Relaxed structures from a DFT study of a neutral Ge atom on Si's site in clean Si(001)-2×1

They can include metastable forms and reference structures, such as a clean host or a free molecule. Learned potentials proposed many of the starting structures, and made any amorphous part.

A slab (GeH32Si223), relaxed in r2SCAN+rVV10 with the first 64 atoms held:
256
Lattice="15.3748 0 0 0 15.3748 0 0 0 32.5" pbc="T T F"
H 1.133 1.922 6
H 2.711 1.922 6
H 4.977 1.922 6
H 6.554 1.922 6
H 8.82 1.922 6
H 10.398 1.922 6
H 12.664 1.922 6
H 14.242 1.922 6
H 1.133 5.766 6
H 2.711 5.766 6
H 4.977 5.766 6
H 6.554 5.766 6
H 8.82 5.766 6
H 10.398 5.766 6
H 12.664 5.766 6
H 14.242 5.766 6
H 1.133 9.609 6
H 2.711 9.609 6
H 4.977 9.609 6
H 6.554 9.609 6
H 8.82 9.609 6
H 10.398 9.609 6
H 12.664 9.609 6
H 14.242 9.609 6
H 1.133 13.453 6
H 2.711 13.453 6
H 4.977 13.453 6
H 6.554 13.453 6
H 8.82 13.453 6
H 10.398 13.453 6
H 12.664 13.453 6
H 14.242 13.453 6
Si 0 1.922 6.968
Si 3.844 1.922 6.968
Si 7.687 1.922 6.968
Si 11.531 1.922 6.968
Si 0 5.766 6.968
Si 3.844 5.766 6.968
Si 7.687 5.766 6.968
Si 11.531 5.766 6.968
Si 0 9.609 6.968
Si 3.844 9.609 6.968
Si 7.687 9.609 6.968
Si 11.531 9.609 6.968
Si 0 13.453 6.968
Si 3.844 13.453 6.968
Si 7.687 13.453 6.968
Si 11.531 13.453 6.968
Si 0 0 8.327
Si 3.844 0 8.327
Si 7.687 0 8.327
Si 11.531 0 8.327
Si 0 3.844 8.327
Si 3.844 3.844 8.327
Si 7.687 3.844 8.327
Si 11.531 3.844 8.327
Si 0 7.687 8.327
Si 3.844 7.687 8.327
Si 7.687 7.687 8.327
Si 11.531 7.687 8.327
Si 0 11.531 8.327
Si 3.844 11.531 8.327
Si 7.687 11.531 8.327
Si 11.531 11.531 8.327
Si 1.922 0 9.68
Si 5.766 0 9.688
Si 9.609 0 9.68
Si 13.453 0 9.688
Si 1.922 3.844 9.68
Si 5.765 3.844 9.688
Si 9.609 3.844 9.68
Si 13.453 3.844 9.688
Si 1.922 7.687 9.68
Si 5.766 7.687 9.688
Si 9.61 7.687 9.68
Si 13.453 7.687 9.688
Si 1.922 11.531 9.68
Si 5.765 11.531 9.688
Si 9.609 11.531 9.68
Si 13.453 11.531 9.688
Si 1.922 1.922 11.035
Si 5.765 1.922 11.05
Si 9.609 1.922 11.036
Si 13.453 1.922 11.05
Si 1.922 5.766 11.035
Si 5.765 5.766 11.05
Si 9.609 5.766 11.036
Si 1.922 9.609 11.035
Si 5.765 9.609 11.05
Si 9.609 9.609 11.036
Si 13.453 9.609 11.05
Si 1.922 13.453 11.034
Si 5.765 13.453 11.05
Si 9.609 13.453 11.035
Si 13.453 5.766 11.05
Si 13.453 13.453 11.05
Si 0.009 1.921 12.401
Si 3.835 1.923 12.401
Si 7.695 1.921 12.401
Si 11.523 1.923 12.401
Si 0.009 5.766 12.401
Si 3.835 5.766 12.401
Si 7.696 5.766 12.402
Si 11.523 5.766 12.402
Si 0.009 9.608 12.402
Si 3.835 9.609 12.401
Si 7.695 9.609 12.401
Si 11.523 9.61 12.401
Si 0.01 13.453 12.401
Si 3.834 13.453 12.4
Si 7.696 13.453 12.401
Si 11.522 13.453 12.401
Si 0.01 0 13.761
Si 3.825 0 13.759
Si 7.696 0 13.761
Si 11.514 0 13.76
Si 0.017 3.843 13.76
Si 3.834 3.844 13.761
Si 7.704 3.843 13.76
Si 11.523 3.844 13.761
Si 0.009 7.687 13.762
Si 3.826 7.688 13.76
Si 7.696 7.687 13.761
Si 11.514 7.688 13.76
Si 0.019 11.531 13.759
Si 3.834 11.531 13.76
Si 7.704 11.531 13.76
Si 11.523 11.532 13.761
Si 1.918 0.001 15.148
Si 9.604 0 15.146
Si 13.448 0 15.091
Si 1.926 3.844 15.148
Si 5.771 3.844 15.092
Si 9.614 3.843 15.147
Si 13.459 3.844 15.093
Si 1.918 7.687 15.148
Si 5.76 7.687 15.092
Si 9.605 7.688 15.147
Si 13.448 7.687 15.092
Si 1.927 11.53 15.148
Si 5.77 11.531 15.09
Si 9.613 11.531 15.146
Si 13.461 11.533 15.09
Si 5.758 15.373 15.09
Si 5.762 1.92 16.437
Si 13.454 1.921 16.439
Si 5.766 5.765 16.441
Si 13.453 5.766 16.441
Si 5.764 9.61 16.439
Si 13.457 9.612 16.437
Si 5.764 13.452 16.439
Si 13.454 13.454 16.439
Si 1.92 1.923 16.519
Si 9.609 1.922 16.517
Si 1.921 5.765 16.518
Si 9.61 5.766 16.517
Si 1.922 9.608 16.52
Si 9.61 9.61 16.517
Si 1.922 13.453 16.518
Si 9.609 13.453 16.517
Si 3.883 1.921 17.839
Si 7.643 1.917 17.833
Si 11.573 1.92 17.836
Si 15.333 1.923 17.84
Si 3.884 5.764 17.839
Si 7.649 5.767 17.838
Si 11.57 5.764 17.838
Si 15.334 5.767 17.839
Si 3.885 9.608 17.84
Si 7.646 9.612 17.835
Si 11.576 9.613 17.833
Si 15.335 9.609 17.84
Si 3.883 13.45 17.838
Si 7.646 13.452 17.836
Si 11.572 13.454 17.836
Si 15.335 13.455 17.838
Si 3.927 -0.002 19.196
Si 11.615 -0.001 19.195
Si 15.34 0.001 19.2
Si 3.877 3.843 19.201
Si 7.595 3.839 19.189
Si 11.568 3.841 19.197
Si 15.286 3.847 19.198
Si 3.931 7.684 19.198
Si 7.652 7.69 19.195
Si 11.625 7.692 19.189
Si 15.341 7.688 19.202
Si 3.878 11.53 19.201
Si 7.604 11.532 19.196
Si 11.568 11.533 19.195
Si 15.29 11.532 19.195
Si 7.652 15.373 19.196
Si 1.954 0.001 20.434
Si 1.887 3.843 20.432
Si 9.572 3.807 20.412
Si 1.956 7.687 20.434
Si 9.647 7.725 20.409
Si 1.889 11.531 20.434
Si 9.581 11.538 20.43
Si 9.639 15.368 20.43
Si 13.482 0.004 20.674
Si 5.736 3.843 20.678
Si 13.42 3.847 20.679
Si 5.799 7.685 20.678
Si 13.483 7.686 20.679
Si 5.737 11.529 20.675
Si 13.424 11.533 20.672
Si 5.795 15.371 20.672
Si 1.922 1.923 21.767
Si 9.606 1.908 21.765
Si 1.923 5.764 21.765
Ge 9.609 5.767 21.761
Si 1.922 9.609 21.767
Si 9.613 9.623 21.763
Si 1.921 13.453 21.767
Si 9.61 13.453 21.767
Si 5.765 1.918 22.075
Si 13.451 1.924 22.079
Si 5.765 5.764 22.087
Si 13.454 5.767 22.09
Si 5.768 9.606 22.078
Si 13.452 9.613 22.075
Si 5.767 13.452 22.078
Si 13.451 13.454 22.076
Si 3.731 1.816 23.315
Si 11.414 1.83 23.307
Si 0.111 2.03 23.314
Si 7.799 2.017 23.314
Si 0.117 5.656 23.313
Si 3.727 5.871 23.315
Si 3.734 9.503 23.314
Si 11.419 9.511 23.312
Si 0.111 9.714 23.314
Si 7.807 9.701 23.307
Si 0.11 13.347 23.313
Si 7.801 13.334 23.316
Si 3.733 13.559 23.314
Si 11.419 13.571 23.315
Si 7.773 5.648 23.367
Si 11.445 5.886 23.366
Si 0.993 0 24.046
Si 0.996 7.687 24.047
Si 2.848 11.531 24.045
Si 2.847 3.843 24.056
Si 10.542 3.859 24.069
Si 8.678 7.672 24.075
Si 10.54 11.54 24.052
Si 8.681 15.364 24.053
Si 3.213 0 24.769
Si 10.903 0.012 24.771
Si 0.626 3.842 24.775
Si 8.317 3.82 24.788
Si 3.216 7.687 24.771
Si 10.906 7.711 24.792
Si 0.628 11.531 24.768
Si 8.319 11.518 24.771

A slab (GeH32Si223), relaxed in r2SCAN+rVV10 with the first 64 atoms held:
256
Lattice="15.3748 0 0 0 15.3748 0 0 0 32.5" pbc="T T F"
H 1.133 1.922 6
H 2.711 1.922 6
H 4.977 1.922 6
H 6.554 1.922 6
H 8.82 1.922 6
H 10.398 1.922 6
H 12.664 1.922 6
H 14.242 1.922 6
H 1.133 5.766 6
H 2.711 5.766 6
H 4.977 5.766 6
H 6.554 5.766 6
H 8.82 5.766 6
H 10.398 5.766 6
H 12.664 5.766 6
H 14.242 5.766 6
H 1.133 9.609 6
H 2.711 9.609 6
H 4.977 9.609 6
H 6.554 9.609 6
H 8.82 9.609 6
H 10.398 9.609 6
H 12.664 9.609 6
H 14.242 9.609 6
H 1.133 13.453 6
H 2.711 13.453 6
H 4.977 13.453 6
H 6.554 13.453 6
H 8.82 13.453 6
H 10.398 13.453 6
H 12.664 13.453 6
H 14.242 13.453 6
Si 0 1.922 6.968
Si 3.844 1.922 6.968
Si 7.687 1.922 6.968
Si 11.531 1.922 6.968
Si 0 5.766 6.968
Si 3.844 5.766 6.968
Si 7.687 5.766 6.968
Si 11.531 5.766 6.968
Si 0 9.609 6.968
Si 3.844 9.609 6.968
Si 7.687 9.609 6.968
Si 11.531 9.609 6.968
Si 0 13.453 6.968
Si 3.844 13.453 6.968
Si 7.687 13.453 6.968
Si 11.531 13.453 6.968
Si 0 0 8.327
Si 3.844 0 8.327
Si 7.687 0 8.327
Si 11.531 0 8.327
Si 0 3.844 8.327
Si 3.844 3.844 8.327
Si 7.687 3.844 8.327
Si 11.531 3.844 8.327
Si 0 7.687 8.327
Si 3.844 7.687 8.327
Si 7.687 7.687 8.327
Si 11.531 7.687 8.327
Si 0 11.531 8.327
Si 3.844 11.531 8.327
Si 7.687 11.531 8.327
Si 11.531 11.531 8.327
Si 1.921 0 9.68
Si 5.765 0 9.688
Si 9.609 0 9.68
Si 13.453 0 9.688
Si 1.922 3.844 9.68
Si 5.766 3.844 9.688
Si 9.61 3.844 9.68
Si 13.453 3.844 9.688
Si 1.922 7.687 9.68
Si 5.765 7.687 9.688
Si 9.609 7.687 9.68
Si 13.453 7.687 9.688
Si 1.922 11.531 9.68
Si 5.766 11.531 9.688
Si 9.61 11.531 9.68
Si 13.453 11.531 9.688
Si 1.922 1.922 11.035
Si 9.609 1.922 11.036
Si 13.453 1.922 11.05
Si 1.922 5.766 11.035
Si 5.765 5.766 11.05
Si 9.609 5.766 11.036
Si 13.453 5.766 11.05
Si 1.922 9.609 11.035
Si 5.765 9.609 11.05
Si 9.609 9.609 11.036
Si 13.453 9.609 11.05
Si 1.922 13.453 11.034
Si 5.765 13.453 11.05
Si 9.609 13.453 11.035
Si 13.453 13.453 11.05
Si 5.765 1.922 11.05
Si 0.008 1.922 12.401
Si 3.835 1.922 12.401
Si 7.696 1.922 12.401
Si 11.523 1.922 12.401
Si 0.008 5.765 12.401
Si 3.835 5.766 12.401
Si 7.696 5.765 12.401
Si 11.523 5.766 12.401
Si 0.008 9.609 12.401
Si 3.835 9.609 12.402
Si 7.696 9.609 12.401
Si 11.523 9.609 12.401
Si 0.009 13.452 12.4
Si 3.834 13.454 12.401
Si 7.696 13.453 12.401
Si 11.523 13.453 12.401
Si 0.019 -0.001 13.759
Si 3.834 0 13.76
Si 7.705 0 13.76
Si 11.523 0 13.761
Si 0.009 3.844 13.761
Si 3.826 3.844 13.76
Si 7.696 3.843 13.761
Si 11.514 3.844 13.76
Si 0.017 7.687 13.76
Si 3.834 7.687 13.761
Si 7.704 7.687 13.76
Si 11.522 7.688 13.761
Si 0.01 11.531 13.76
Si 3.825 11.532 13.759
Si 7.696 11.531 13.761
Si 11.514 11.531 13.76
Si 1.926 0.001 15.148
Si 5.77 0 15.09
Si 9.614 0 15.146
Si 1.917 3.844 15.148
Si 5.759 3.844 15.092
Si 9.605 3.844 15.146
Si 13.447 3.844 15.092
Si 1.926 7.687 15.148
Si 5.771 7.687 15.092
Si 9.614 7.688 15.146
Si 13.459 7.687 15.093
Si 1.917 11.53 15.148
Si 5.758 11.533 15.09
Si 9.605 11.531 15.146
Si 13.448 11.531 15.09
Si 13.46 15.373 15.09
Si 5.764 1.921 16.438
Si 13.457 1.92 16.437
Si 5.765 5.766 16.441
Si 13.453 5.765 16.442
Si 5.762 9.612 16.436
Si 13.454 9.61 16.439
Si 5.764 13.454 16.439
Si 13.454 13.452 16.44
Si 1.923 1.923 16.519
Si 9.61 1.922 16.517
Si 1.922 5.765 16.518
Si 9.609 5.766 16.516
Si 1.922 9.608 16.519
Si 9.608 9.609 16.517
Si 1.922 13.453 16.517
Si 9.609 13.453 16.517
Si 3.885 1.922 17.839
Si 7.646 1.921 17.835
Si 11.576 1.917 17.833
Si 15.335 1.923 17.84
Si 3.884 5.767 17.839
Si 7.648 5.765 17.838
Si 11.57 5.765 17.838
Si 15.335 5.764 17.84
Si 3.884 9.608 17.839
Si 7.643 9.614 17.833
Si 11.573 9.611 17.835
Si 15.333 9.608 17.84
Si 3.883 13.454 17.838
Si 7.646 13.454 17.836
Si 11.572 13.452 17.836
Si 15.335 13.452 17.838
Si 3.879 0.001 19.199
Si 7.603 0 19.194
Si 15.292 -0.001 19.196
Si 3.933 3.846 19.197
Si 7.651 3.841 19.195
Si 11.623 3.839 19.19
Si 15.342 3.844 19.202
Si 3.878 7.687 19.201
Si 7.593 7.692 19.188
Si 11.567 7.69 19.195
Si 15.288 7.685 19.199
Si 3.929 11.532 19.195
Si 7.651 11.533 19.196
Si 11.614 11.531 19.196
Si 15.341 11.53 19.199
Si 11.567 15.373 19.197
Si 1.891 0.001 20.434
Si 1.957 3.844 20.433
Si 9.646 3.807 20.412
Si 1.889 7.688 20.435
Si 9.571 7.725 20.408
Si 1.955 11.532 20.432
Si 9.637 11.538 20.432
Si 9.579 15.368 20.429
Si 5.737 0.001 20.673
Si 5.799 3.847 20.677
Si 13.483 3.843 20.679
Si 5.735 7.687 20.677
Si 13.42 7.683 20.679
Si 5.795 11.533 20.672
Si 13.482 11.53 20.674
Si 13.424 15.372 20.673
Si 1.924 1.923 21.768
Si 9.613 1.907 21.765
Si 1.922 5.765 21.766
Ge 9.61 5.768 21.759
Si 1.921 9.611 21.767
Si 9.607 9.621 21.764
Si 1.922 13.453 21.766
Si 9.61 13.454 21.767
Si 5.768 1.924 22.076
Si 13.454 1.918 22.078
Si 5.766 5.767 22.086
Si 13.454 5.764 22.089
Si 5.766 9.612 22.076
Si 13.452 9.607 22.078
Si 5.766 13.455 22.075
Si 13.453 13.451 22.077
Si 0.114 1.813 23.316
Si 7.803 1.826 23.307
Si 3.736 2.03 23.314
Si 11.419 2.019 23.315
Si 3.73 5.658 23.313
Si 0.118 5.869 23.316
Si 0.112 9.502 23.317
Si 7.798 9.507 23.312
Si 3.733 9.719 23.312
Si 11.412 9.7 23.309
Si 3.734 13.345 23.312
Si 11.418 13.34 23.316
Si 0.114 13.557 23.314
Si 7.798 13.569 23.313
Si 11.443 5.649 23.367
Si 7.774 5.885 23.363
Si 2.855 0 24.048
Si 2.852 7.689 24.047
Si 8.677 11.537 24.045
Si 0.999 3.84 24.054
Si 8.674 3.856 24.067
Si 10.537 7.674 24.076
Si 0.998 11.529 24.055
Si 10.534 15.367 24.055
Si 8.311 0.01 24.772
Si 3.221 3.843 24.774
Si 10.899 3.822 24.788
Si 0.634 7.686 24.77
Si 8.307 7.708 24.795
Si 3.221 11.532 24.774
Si 10.896 11.52 24.765
Si 0.635 15.372 24.769

A slab (GeH32Si223), relaxed in r2SCAN+rVV10 with the first 64 atoms held:
256
Lattice="15.3748 0 0 0 15.3748 0 0 0 32.5" pbc="T T F"
H 1.133 1.922 6
H 2.711 1.922 6
H 4.977 1.922 6
H 6.554 1.922 6
H 8.82 1.922 6
H 10.398 1.922 6
H 12.664 1.922 6
H 14.242 1.922 6
H 1.133 5.766 6
H 2.711 5.766 6
H 4.977 5.766 6
H 6.554 5.766 6
H 8.82 5.766 6
H 10.398 5.766 6
H 12.664 5.766 6
H 14.242 5.766 6
H 1.133 9.609 6
H 2.711 9.609 6
H 4.977 9.609 6
H 6.554 9.609 6
H 8.82 9.609 6
H 10.398 9.609 6
H 12.664 9.609 6
H 14.242 9.609 6
H 1.133 13.453 6
H 2.711 13.453 6
H 4.977 13.453 6
H 6.554 13.453 6
H 8.82 13.453 6
H 10.398 13.453 6
H 12.664 13.453 6
H 14.242 13.453 6
Si 0 1.922 6.968
Si 3.844 1.922 6.968
Si 7.687 1.922 6.968
Si 11.531 1.922 6.968
Si 0 5.766 6.968
Si 3.844 5.766 6.968
Si 7.687 5.766 6.968
Si 11.531 5.766 6.968
Si 0 9.609 6.968
Si 3.844 9.609 6.968
Si 7.687 9.609 6.968
Si 11.531 9.609 6.968
Si 0 13.453 6.968
Si 3.844 13.453 6.968
Si 7.687 13.453 6.968
Si 11.531 13.453 6.968
Si 0 0 8.327
Si 3.844 0 8.327
Si 7.687 0 8.327
Si 11.531 0 8.327
Si 0 3.844 8.327
Si 3.844 3.844 8.327
Si 7.687 3.844 8.327
Si 11.531 3.844 8.327
Si 0 7.687 8.327
Si 3.844 7.687 8.327
Si 7.687 7.687 8.327
Si 11.531 7.687 8.327
Si 0 11.531 8.327
Si 3.844 11.531 8.327
Si 7.687 11.531 8.327
Si 11.531 11.531 8.327
Si 1.922 0 9.68
Si 5.766 0 9.688
Si 9.609 0 9.68
Si 13.453 0 9.687
Si 1.922 3.844 9.681
Si 5.765 3.844 9.688
Si 9.609 3.844 9.681
Si 13.453 3.844 9.688
Si 1.922 7.687 9.681
Si 5.766 7.687 9.688
Si 9.609 7.687 9.681
Si 13.453 7.687 9.688
Si 1.922 11.531 9.681
Si 5.765 11.531 9.688
Si 9.609 11.531 9.681
Si 13.453 11.531 9.688
Si 1.922 1.922 11.036
Si 5.765 1.922 11.049
Si 9.609 1.922 11.036
Si 13.453 1.921 11.049
Si 1.922 5.765 11.036
Si 5.766 5.766 11.05
Si 9.609 5.765 11.036
Si 13.453 5.766 11.05
Si 1.922 9.609 11.036
Si 5.766 9.609 11.05
Si 9.609 9.609 11.036
Si 13.453 9.609 11.05
Si 1.922 13.453 11.036
Si 5.766 13.453 11.05
Si 9.609 13.453 11.036
Si 13.453 13.454 11.049
Si 0.008 1.92 12.401
Si 3.836 1.922 12.402
Si 7.695 1.921 12.402
Si 11.523 1.921 12.401
Si 0.008 5.765 12.401
Si 3.835 5.765 12.402
Si 7.696 5.765 12.402
Si 11.523 5.765 12.401
Si 0.008 9.609 12.401
Si 3.836 9.61 12.401
Si 7.695 9.609 12.401
Si 11.523 9.61 12.401
Si 0.008 13.454 12.401
Si 3.836 13.453 12.402
Si 7.695 13.453 12.402
Si 11.523 13.454 12.401
Si 0.009 0 13.762
Si 3.827 0 13.761
Si 7.695 0 13.762
Si 11.513 0 13.761
Si 0.016 3.842 13.759
Si 3.835 3.844 13.761
Si 7.704 3.843 13.76
Si 11.523 3.843 13.76
Si 0.009 7.687 13.761
Si 3.827 7.688 13.76
Si 7.696 7.687 13.761
Si 11.514 7.688 13.76
Si 0.016 11.532 13.759
Si 3.835 11.532 13.761
Si 7.704 11.531 13.76
Si 11.523 11.533 13.76
Si 1.918 0 15.148
Si 5.76 0 15.094
Si 9.604 0 15.148
Si 13.447 0 15.093
Si 1.925 3.842 15.144
Si 5.771 3.844 15.093
Si 9.615 3.842 15.144
Si 13.459 3.843 15.092
Si 1.918 7.687 15.147
Si 5.76 7.687 15.093
Si 9.605 7.687 15.146
Si 13.447 7.687 15.093
Si 1.925 11.533 15.144
Si 5.771 11.531 15.093
Si 9.615 11.533 15.144
Si 13.459 11.531 15.092
Si 5.765 1.922 16.443
Si 13.453 1.922 16.441
Si 5.765 5.766 16.441
Si 13.453 5.765 16.44
Si 5.765 9.609 16.442
Si 13.453 9.609 16.441
Si 5.765 13.453 16.442
Si 13.453 13.453 16.44
Si 1.923 1.922 16.518
Si 9.608 1.922 16.518
Si 1.92 5.763 16.514
Si 9.611 5.763 16.514
Si 1.92 9.612 16.514
Si 9.611 9.612 16.513
Si 1.923 13.453 16.518
Si 9.608 13.453 16.518
Si 3.884 1.923 17.841
Si 7.646 1.922 17.841
Si 11.57 1.922 17.837
Si 15.336 1.922 17.837
Si 3.88 5.76 17.835
Si 7.651 5.762 17.834
Si 11.57 5.765 17.838
Si 15.335 5.767 17.837
Si 3.88 9.613 17.835
Si 7.651 9.613 17.834
Si 11.57 9.609 17.837
Si 15.336 9.609 17.837
Si 3.884 13.452 17.841
Si 7.646 13.453 17.841
Si 11.57 13.452 17.837
Si 15.336 13.454 17.837
Si 3.929 0 19.199
Si 7.652 0 19.202
Si 11.615 -0.001 19.194
Si 15.342 0 19.197
Si 3.878 3.844 19.203
Si 7.602 3.845 19.2
Si 11.563 3.844 19.198
Si 15.29 3.844 19.194
Si 3.904 7.687 19.179
Si 7.68 7.687 19.181
Si 11.619 7.687 19.196
Si 15.339 7.688 19.198
Si 3.878 11.53 19.203
Si 7.601 11.531 19.2
Si 11.563 11.531 19.197
Si 15.291 11.531 19.195
Si 1.954 0 20.435
Si 9.641 0 20.433
Si 1.888 3.844 20.434
Si 9.577 3.843 20.436
Si 1.948 7.687 20.436
Si 9.648 7.687 20.436
Si 1.889 11.531 20.435
Si 9.577 11.531 20.434
Si 5.795 0.001 20.679
Si 13.483 0 20.669
Si 5.735 3.838 20.682
Si 13.422 3.843 20.669
Ge 5.798 7.687 20.684
Si 13.484 7.688 20.671
Si 5.735 11.537 20.681
Si 13.423 11.531 20.67
Si 1.919 1.923 21.767
Si 9.609 1.921 21.767
Si 1.923 5.764 21.769
Si 9.608 5.765 21.77
Si 1.924 9.61 21.769
Si 9.608 9.61 21.768
Si 1.921 13.453 21.768
Si 9.609 13.453 21.767
Si 5.765 1.919 22.085
Si 13.453 1.921 22.069
Si 5.765 5.736 22.11
Si 13.454 5.765 22.072
Si 5.766 9.637 22.108
Si 13.453 9.611 22.073
Si 5.765 13.457 22.084
Si 13.452 13.453 22.071
Si 3.725 1.817 23.318
Si 11.423 1.814 23.309
Si 0.107 2.029 23.311
Si 7.803 2.026 23.32
Si 0.109 5.655 23.313
Si 7.807 5.652 23.33
Si 3.725 5.866 23.328
Si 11.423 5.873 23.311
Si 3.726 9.509 23.328
Si 11.421 9.506 23.312
Si 0.11 9.717 23.314
Si 7.807 9.721 23.328
Si 0.107 13.345 23.312
Si 7.803 13.346 23.318
Si 3.728 13.56 23.319
Si 11.422 13.562 23.311
Si 0.981 -0.001 24.052
Si 8.694 -0.001 24.05
Si 2.832 3.84 24.059
Si 10.551 3.842 24.052
Si 0.98 7.686 24.054
Si 8.691 7.687 24.055
Si 2.841 11.536 24.062
Si 10.54 11.535 24.052
Si 3.2 0.001 24.771
Si 10.915 0.001 24.772
Si 0.611 3.84 24.777
Si 8.335 3.837 24.78
Si 3.199 7.688 24.774
Si 10.913 7.689 24.768
Si 0.619 11.533 24.773
Si 8.325 11.537 24.782
